Relaxed crystal structures

Li2NiO2 (P-3m1), relaxed in r2SCANh:
{"group": "P-3m1", "cell": {"a": 3.077, "c": 5.002}, "sites": [["Li", "2d", "1/3", "2/3", 0.3581], ["Ni", "1a", 0, 0, 0], ["O", "2d", "1/3", "2/3", 0.7659]]}
